Relaxed structures: amorphous In44Zn31Sn13Ga12 oxide

A learned potential made each cell by melting and quenching, and DFT then relaxed it at 0 K.

A cell of the glass, with its volume free (Ga5In19O59Sn5Zn13), relaxed in r2SCAN+rVV10:
101
Lattice="10.8376 0 0 0 10.8376 0 0 0 10.8376" pbc="T T T"
O 9.628 3.365 0.137
Zn 9.323 7 0.071
Ga 5.743 4.011 0.244
Zn 5.459 7.095 0.447
In 4.769 10.813 0.361
O 10.798 5.801 0.48
In 7.933 2.017 0.718
O 1.52 3.681 0.833
In 9.851 9.769 0.788
O 3.171 1.198 1.032
O 0.952 9.23 0.969
O 6.805 10.756 1.032
Sn 2.996 5.066 1.162
O 8.727 8.143 1.422
O 3.678 9.222 1.35
O 6.093 2.661 1.545
O 5.036 5.25 1.509
Sn 10.137 4.41 1.831
In 2.135 10.46 2.144
O 5.943 7.584 2.291
O 8.378 5.174 2.428
Zn 1.717 2.673 2.522
O 9.28 10.696 2.537
O 9.063 2.645 2.562
O 2.675 6.342 2.644
Zn 4.659 8.934 2.929
O 3.306 3.649 2.985
In 7.974 7.159 3.042
O 0.96 1.086 3.123
In 7.188 10.517 3.058
In 4.865 2.291 3.211
Zn 4.822 6.223 3.206
O 5.005 0.12 3.267
Ga 9.934 1.281 3.43
O 0.524 4.105 3.368
Zn 8.021 3.775 3.878
O 1.694 9.527 4.035
O 9.855 6.839 4.18
O 7.846 8.972 4.218
In 2.2 5.067 4.296
O 6.157 3.643 4.401
O 7.433 1.145 4.525
Sn 0.424 8.101 4.542
O 4.756 8.614 4.783
O 7.141 6.33 4.919
O 4.15 5.851 4.969
Zn 0.954 0.08 5.312
O 10.047 1.152 5.267
O 4.244 1.716 5.329
O 1.666 6.842 5.39
Zn 4.563 10.601 5.361
O 9.225 3.984 5.473
Zn 6.121 2.127 5.67
In 6.673 8.256 5.733
In 5.753 5.002 5.968
In 9.003 5.955 6.02
O 10.717 9.264 6.039
In 3.487 7.633 6.128
O 1.632 4.153 6.177
In 8.202 0.399 6.327
In 10.772 2.856 6.329
O 6.327 10.148 6.603
O 1.534 1.331 6.659
Zn 3.171 2.618 6.763
O 3.497 9.689 6.85
O 7.054 1.985 7.298
O 7.377 5.124 7.349
O 10.544 6.595 7.348
O 8.259 7.832 7.258
O 4.57 3.98 7.383
Ga 1.28 5.619 7.388
O 5.491 7.309 7.374
O 2.783 6.592 7.814
Sn 10.117 8.652 7.907
O 9.471 10.689 7.865
O 9.761 2.832 8.244
In 2.227 10.759 8.204
Zn 7.883 3.483 8.28
In 5.173 9.376 8.281
O 3.574 1.668 8.575
Zn 5.558 1.897 8.635
Sn 7.189 6.688 8.665
O 1.097 8.962 8.71
O 1.126 4.475 8.889
In 4.028 5.363 8.87
Ga 10.052 1.18 9.072
O 5.979 0.129 9.415
O 8.787 5.738 9.524
O 0.96 0.988 9.599
O 3.569 9.746 9.625
Ga 10.353 4.61 9.771
O 6.41 8.235 9.807
O 9.26 8.69 9.757
O 6.815 2.979 9.895
O 5.903 5.632 9.868
Zn 7.537 9.914 10.114
In 2.363 2.411 10.189
O 3.903 3.881 10.433
In 2.239 8.348 10.434
O 9.023 0.574 10.496
O 3.321 6.597 10.619

A cell of the glass, with its volume free (Ga5In17O58Sn6Zn13), relaxed in r2SCAN+rVV10:
99
Lattice="10.7657 0 0 0 10.7657 0 0 0 10.7657" pbc="T T T"
O 9.506 5.23 0.049
O 0.963 3.18 0.333
O 5.83 1.58 0.367
O 5.814 9.518 0.354
Zn 2.907 5.552 0.486
Zn 1.132 1.034 0.597
O 8.708 2.643 0.569
O 6.316 4.515 0.696
O 0.311 9.824 0.69
O 3.047 0.736 0.934
Zn 4.828 7.852 1.013
In 4.803 3.113 1.236
Zn 10.639 6.462 1.184
O 8.543 10.624 1.41
In 8.202 4.556 1.475
O 3.028 8.517 1.545
Ga 6.888 9.945 1.832
O 1.516 5.576 1.864
O 4.455 6.209 1.973
O 3.032 3.284 2.314
O 0.509 1.553 2.41
In 9.239 1.641 2.356
Sn 1.01 3.545 2.375
O 9.818 7.595 2.472
Zn 0.039 9.17 2.592
O 9.802 3.897 2.797
In 3.19 10.554 2.815
O 6.871 8.375 2.872
O 5.627 10.736 2.964
In 2.807 6.937 3.078
O 7.701 5.44 3.338
O 5.459 3.278 3.41
In 5.667 5.486 3.572
O 1.383 9.945 3.599
Zn 8.389 7.329 3.671
O 8.152 1.94 4.106
O 3.592 8.752 4.184
Sn 3.464 3.264 4.297
O 3.651 1.244 4.387
In 6.05 1.447 4.437
O 3.726 5.283 4.416
O 1.311 7.111 4.442
O 1.447 3.627 4.455
Zn 8.601 4.017 4.527
In 5.634 8.978 4.473
O 5.575 7.008 5.126
Zn 0.601 5.547 5.153
Sn 1.83 8.909 5.349
O 10.661 9.209 5.573
O 8.183 7.477 5.684
O 5.504 10.538 5.797
Zn 8.842 1.199 5.933
O 9.913 4.478 5.879
O 7.059 4.657 6.032
O 4.429 2.984 6.132
Zn 3.509 5.985 6.204
O 10.573 1.54 6.5
O 6.999 1.757 6.484
O 8.228 10.163 6.53
O 2.266 10.393 6.629
In 3.776 0.995 6.726
O 1.855 5.104 6.704
Sn 6.687 6.594 6.741
In 0.799 3.291 6.762
Ga 6.101 3.324 6.904
O 2.603 7.671 6.909
Sn 9.434 8.579 6.879
Ga 6.637 10.641 7.393
Zn 8.883 4.75 7.533
O 4.902 6.048 7.613
O 10.025 6.778 7.663
In 0.778 0.385 7.913
O 6.187 8.671 7.874
O 2.241 2.02 7.995
O 5.135 0.613 8.302
In 1.206 6.274 8.375
In 4.081 7.973 8.397
O 7.562 6.019 8.481
O 10.367 9.492 8.487
O 8.844 3.209 8.703
O 5.979 3.38 8.697
O 0.594 4.221 8.766
O 7.68 0.066 9.257
O 3.159 9.604 9.376
Zn 2.267 3.289 9.495
Zn 9.211 6.745 9.547
In 5.635 5.21 9.565
In 7.324 2.131 9.732
O 2.835 6.756 9.687
Ga 6.734 8.629 9.691
O 10.625 1.087 9.784
Ga 10.125 3.444 10.056
O 5.499 7.242 10.058
In 4.468 0.254 10.249
O 0.338 7.212 10.193
Sn 9.439 10.192 10.219
O 3.798 4.115 10.343
O 8.432 8.39 10.266
In 1.813 8.602 10.597

A cell of the glass, with its volume free (Ga5In19O59Sn5Zn13), relaxed in r2SCAN+rVV10:
101
Lattice="10.8293 0 0 0 10.8293 0 0 0 10.8293" pbc="T T T"
In 0.125 6.085 0.173
O 8.135 0.3 0.612
In 4.271 3.181 0.566
O 1.899 7.275 0.603
Sn 6.846 5.014 0.659
In 0.248 0.96 0.811
O 2.935 4.796 0.815
O 0.197 9.717 0.93
Ga 4.093 9.312 1.244
O 4.352 7.437 1.334
O 5.887 9.716 1.359
O 0.017 4.398 1.467
Ga 8.731 7.787 1.548
O 4.658 1.433 1.566
O 1.949 2.104 1.654
Zn 9.378 3.183 1.664
In 6.684 1.212 1.791
O 7.377 6.535 1.843
O 7.5 3.379 1.929
O 10.358 7.124 1.882
Ga 1.689 3.933 1.952
O 5.263 4.681 2.074
In 1.073 8.515 2.428
Zn 6.28 8.072 2.47
O 2.913 9.829 2.534
O 10.102 1.6 2.745
O 8.175 8.878 2.939
In 3.858 6.08 2.979
In 3.267 1.061 3.124
O 2.381 4.584 3.562
In 9.142 10.69 3.597
O 7.228 0.729 3.687
In 6.329 3.986 3.816
O 2.228 7.366 3.849
O 5.051 7.666 3.872
O 0.262 9.766 3.875
Zn 0.271 2.533 4.142
O 4.879 2.406 4.232
Zn 3.572 8.797 4.516
O 1.996 1.899 4.617
O 10.584 4.282 4.663
O 7.317 6.041 4.657
Zn 8.245 8.041 4.721
O 4.762 5.21 4.861
In 1.087 5.907 4.92
O 3.945 10.668 4.891
Zn 5.782 0.686 4.967
O 9.888 6.94 4.976
O 7.911 3.427 5.099
In 3.521 3.577 5.383
Sn 8.94 5.14 5.439
O 9.061 9.952 5.587
Sn 5.705 6.857 5.709
O 6.713 8.589 5.825
In 0.054 8.946 5.773
In 2.52 0.602 6.27
O 4.004 7.842 6.42
O 2.197 4.878 6.512
O 1.044 7.322 6.64
Zn 7.344 2.621 6.725
O 6.526 0.746 6.759
O 0.919 10.408 6.962
O 3.112 2.423 7.08
O 5.564 3.368 7.175
In 7.703 9.866 7.188
O 9.314 5.267 7.378
Zn 2.746 6.599 7.384
O 6.227 6.192 7.523
Zn 10.409 6.816 7.838
O 3.779 0.044 7.94
O 8.824 8.12 7.871
O 0.397 2.652 7.98
Zn 10.801 0.791 8.162
In 5.147 1.666 8.241
In 4.458 8.972 8.17
Sn 2.086 3.707 8.326
O 8.169 2.636 8.44
Zn 5.465 4.701 8.561
O 9.057 10.823 8.725
O 3.495 5.143 8.871
O 6.367 9.018 8.903
In 9.71 3.876 8.969
In 7.433 7.014 9.022
O 3.027 7.721 9.022
O 0.697 4.958 9.306
Zn 9.53 9.137 9.541
O 3.322 2.513 9.642
O 10.818 7.708 9.552
O 1.056 0.262 9.742
Zn 2.925 0.681 9.724
O 6.323 0.8 9.785
Ga 8.209 1.367 9.796
In 1.531 8.992 10.133
O 8.534 5.432 10.245
O 5.688 6.245 10.2
O 5.982 3.621 10.285
O 3.506 9.829 10.437
Sn 3.604 6.428 10.524
Ga 6.83 9.9 10.569
O 9.703 2.33 10.662
O 8.117 8.43 10.722

A cell of the glass, with its volume free (Ga5In19O61Sn6Zn13), relaxed in r2SCAN+rVV10:
104
Lattice="10.9124 0 0 0 10.9124 0 0 0 10.9124" pbc="T T T"
Zn 7.689 4.154 0.1
O 3.799 6.014 0.169
O 6.754 7.862 0.228
O 9.365 5.08 0.354
O 1.189 7.296 0.607
O 10.459 2.218 0.717
O 8.544 0.08 0.801
In 1.34 1.227 0.822
In 4.975 4.458 0.943
O 1.272 4.421 1.042
O 3.473 9.267 1.118
In 9.993 6.924 1.27
O 5.081 0.801 1.362
O 0.706 10.253 1.444
Zn 10.364 3.886 1.626
In 7.066 1.504 1.697
In 3.188 7.237 1.665
O 6.737 3.753 1.845
Ga 5.072 9.747 1.962
Zn 6.921 7.709 2.15
Zn 9.687 10.402 2.258
O 6.919 9.697 2.377
Zn 2.282 3.916 2.549
O 2.193 1.885 2.639
O 5.031 7.691 2.603
O 4.042 4.851 2.739
O 8.332 6.585 2.783
O 10.188 8.541 2.806
Zn 1.193 9.193 2.997
Zn 3.992 1.12 3.054
O 9.314 3.583 3.248
Zn 7.66 4.736 3.246
O 2.379 7.697 3.555
O 10.033 0.829 3.666
O 7.283 1.344 3.768
O 10.819 6.105 3.778
O 4.656 10.302 3.764
Ga 9.393 7.497 4.141
In 1.022 1.206 4.336
O 4.512 2.356 4.406
Ga 8.841 2.035 4.499
O 2.212 4.375 4.464
In 4.404 8.188 4.531
O 1.839 10.281 4.454
In 6.866 10.299 4.465
Sn 4.402 4.383 4.688
Zn 10.393 4.356 4.77
O 6.405 4.834 4.785
Sn 1.629 6.303 4.83
O 6.365 8.368 5.109
O 8.826 9.265 5.149
O 3.682 6.222 5.467
O 0.536 2.701 5.608
O 8.857 6.533 5.692
O 8.869 3.528 5.793
O 0.877 7.74 6.111
O 8.84 0.975 6.323
In 4.555 1.55 6.335
O 0.515 5.256 6.346
In 1.956 9.505 6.4
O 6.105 0.129 6.466
Sn 7.524 4.884 6.539
O 3.832 8.652 6.475
O 3.973 3.568 6.603
Ga 9.626 10.17 6.619
In 7.576 7.948 6.688
O 0.409 10.867 6.929
In 1.932 3.861 6.988
Zn 10.234 2.31 7.109
O 3.132 0.284 7.214
O 6.136 6.244 7.33
O 6.592 3.39 7.418
Zn 3.97 6.7 7.382
Sn 10.401 6.739 7.357
O 9.545 8.554 7.657
In 7.286 1.489 7.834
In 5.05 9.725 7.871
O 8.764 5.641 8.025
O 1.158 2.504 8.314
O 6.845 8.698 8.44
O 5.152 1.671 8.52
O 3.077 5.106 8.45
Sn 1.618 0.589 8.58
In 4.883 3.817 8.691
O 9.325 2.782 8.761
O 8.348 0.095 8.932
O 4.252 7.849 8.943
O 1.885 9.418 8.932
O 0.294 5.942 9.04
Zn 9.773 4.598 9.358
In 6.037 6.922 9.473
O 0.082 0.281 9.875
O 5.218 10.342 9.907
O 6.178 4.94 10.052
Zn 3.521 9.226 10.134
Sn 9.297 1.365 10.244
O 2.742 0.782 10.283
Ga 4.607 1.177 10.346
In 1.933 5.55 10.254
In 7.757 9.462 10.282
In 0.496 9.13 10.503
O 4.226 3.018 10.611
O 7.489 2.257 10.667
O 9.532 8.361 10.733

A cell of the glass, with its volume free (Ga5In19O59Sn5Zn13), relaxed in r2SCAN+rVV10:
101
Lattice="10.8546 0 0 0 10.8546 0 0 0 10.8546" pbc="T T T"
O 8.828 2.453 0.033
Zn 5.04 2.899 0.044
Sn 7.802 0.655 0.391
O 7.828 5.884 0.533
O 0.887 4.465 0.59
O 7.239 9.555 0.589
O 4.37 10.152 0.632
O 1.084 1.584 0.738
O 4.446 4.796 0.728
O 1.646 9.824 0.814
O 5.461 7.242 0.89
O 2.274 7.002 0.955
In 7.748 3.886 1.101
Sn 2.87 0.567 1.216
In 8.612 7.815 1.384
O 6.339 2.314 1.469
In 10.659 10.816 1.487
Sn 5.655 9.082 1.713
Zn 1.384 3.05 2.054
In 0.705 6.011 2.069
O 10.235 8.911 2.125
O 8.66 0.688 2.26
O 3.246 2.152 2.433
Zn 2.311 8.632 2.385
In 4.604 6.089 2.501
O 9.631 6.405 2.842
O 8.783 3.707 2.883
O 7.228 8.445 2.965
O 5.734 10.772 3.045
O 4.307 8.275 3.066
O 0.243 1.589 3.247
In 5.168 1.954 3.199
O 1.4 4.49 3.244
O 2.594 10.477 3.181
Ga 9.333 2.06 3.421
O 1.391 7.43 3.575
O 6.472 5.883 3.729
In 7.693 10.438 3.93
In 10.271 8.083 4.108
In 8.562 5.197 4.347
O 3.804 5.662 4.357
In 1.875 1.202 4.505
In 4.368 9.832 4.573
O 9.513 9.919 4.603
O 5.917 2.997 4.723
Ga 6.739 7.59 4.652
O 8.367 1.474 4.856
O 3.927 1.002 5.049
Zn 1.028 4.501 5.041
Zn 2.614 7.052 5.039
O 8.485 7.17 5.257
O 6.368 9.421 5.331
In 5.423 4.94 5.525
O 10.067 4.122 5.621
O 1.684 2.839 5.935
Ga 7.369 2.529 5.996
O 0.468 8.316 5.976
O 7.462 4.441 6.142
O 3.342 8.697 6.094
O 0.758 0.289 6.169
O 5.863 6.936 6.295
O 1.743 5.827 6.423
Zn 10.063 9.867 6.412
Ga 4.524 1.878 6.585
In 10.697 2.169 6.807
O 6.257 1.287 6.874
O 4.402 3.683 6.921
Zn 6.946 10.348 7.141
Zn 7.846 7.5 7.204
Zn 2.618 4.264 7.258
Zn 9.074 4.582 7.297
In 2.108 10.029 7.339
O 8.696 2.411 7.452
Sn 0.554 7.099 7.515
O 8.596 9.394 7.571
O 9.557 6.504 7.744
O 3.513 0.817 7.813
In 4.598 7.855 7.756
O 5.848 9.361 8.354
O 0.523 9.045 8.492
O 0.491 1.691 8.712
O 7.25 6.676 8.925
O 3.214 9.158 8.944
Zn 2.399 1.93 9.013
Zn 7.715 2.706 9.089
O 2.15 3.829 9.056
O 4.306 6.258 9.109
O 1.422 6.582 9.194
O 9.425 4.424 9.264
Zn 9.503 9.327 9.307
In 4.799 10.743 9.442
Ga 8.943 6.181 9.635
O 6.579 1.102 9.742
O 6.455 3.956 10.004
In 10.812 3.07 10.162
Sn 5.93 5.931 10.247
In 1.694 8.376 10.208
O 3.706 1.567 10.447
In 2.668 5.335 10.378
O 9.716 7.661 10.427
O 9.531 10.742 10.558

A cell of the glass, with its volume free (Ga5In17O58Sn6Zn13), relaxed in r2SCAN+rVV10:
99
Lattice="10.7231 0 0 0 10.7231 0 0 0 10.7231" pbc="T T T"
O 6.684 7.263 0.103
O 1.572 8.378 0.078
Zn 8.923 9.729 0.072
O 9.208 6.154 0.297
O 1.467 3.203 0.383
O 3.719 6.342 0.507
Ga 10.642 7.479 0.571
O 7.024 1.968 1.043
Sn 5.564 5.676 0.967
O 4.766 9.719 1.032
Zn 10.692 1.988 1.104
O 4.41 3.916 1.13
Zn 8.233 3.7 1.158
In 2.73 9.722 1.197
O 0.684 5.94 1.449
O 7.457 9.597 1.433
In 2.525 4.918 1.61
O 10.088 8.867 1.586
O 3.992 1.512 1.834
Ga 7.777 0.565 2.104
O 6.775 4.428 2.112
O 1.487 0.457 2.156
O 9.749 3.672 2.338
O 9.5 1.056 2.488
Sn 5.534 2.787 2.46
O 5.671 6.914 2.529
Zn 7.322 8.001 2.648
Zn 9.94 5.536 2.837
Zn 4.956 10.396 2.868
Ga 2.515 1.675 3.143
O 2.125 3.438 3.13
In 10.689 10.083 3.095
O 3.272 9.086 3.234
O 6.471 1.016 3.347
O 8.668 6.827 3.363
O 3.092 6.025 3.457
Sn 4.419 7.478 3.968
O 5.963 9.041 3.997
In 9.813 2.766 4.174
O 8.944 9.679 4.248
O 3.737 0.911 4.324
O 5.234 3.454 4.301
O 10.689 4.698 4.641
In 2.083 4.783 4.728
O 0.699 1.457 4.809
Zn 9.275 7.817 4.787
In 7.088 10.446 5.045
O 0.842 9.356 5.084
Zn 6.383 4.807 5.238
In 2.874 9.968 5.258
O 8.672 1.532 5.428
O 5.622 6.55 5.434
O 8.232 4.136 5.688
O 3.443 7.991 5.766
In 4.517 2.208 5.93
In 10.06 10.706 5.925
O 2.827 3.472 6.215
O 6.263 1.107 6.39
O 10.005 7.324 6.442
O 1.505 5.832 6.503
Zn 1.342 7.782 6.505
Zn 1.502 1.908 6.599
Ga 7.495 2.602 6.559
In 9.958 5.165 6.572
O 3.093 0.709 6.845
O 8.356 9.78 6.813
O 5.878 3.643 6.929
O 5.322 9.501 6.901
Sn 5.16 7.529 7.155
O 0.299 0.543 7.679
O 0.533 3.395 7.724
Zn 8.896 8.206 7.778
Zn 6.81 10.37 7.79
Sn 2.283 4.608 7.888
O 7.107 7.205 7.938
O 4.068 6.051 8.046
O 2.093 8.751 8.069
O 8.054 2.03 8.251
Zn 5.207 4.389 8.547
O 9.294 5.228 8.527
In 3.829 10.338 8.46
In 10.034 2.001 8.837
O 3.509 3.565 9.004
O 4.681 8.526 9.242
O 4.849 1.28 9.349
O 1.46 5.782 9.302
In 0.747 9.861 9.295
Sn 7.855 6.185 9.517
O 9.795 8.428 9.523
In 2.939 7.282 9.555
O 7.139 10.204 9.664
In 6.767 1.631 9.781
O 6.484 4.747 9.983
O 2.478 0.205 10.066
In 10.721 4.743 10.328
O 10.188 0.5 10.368
O 9.445 3.124 10.491
In 3.295 2.182 10.568
Ga 5.998 9.009 10.641
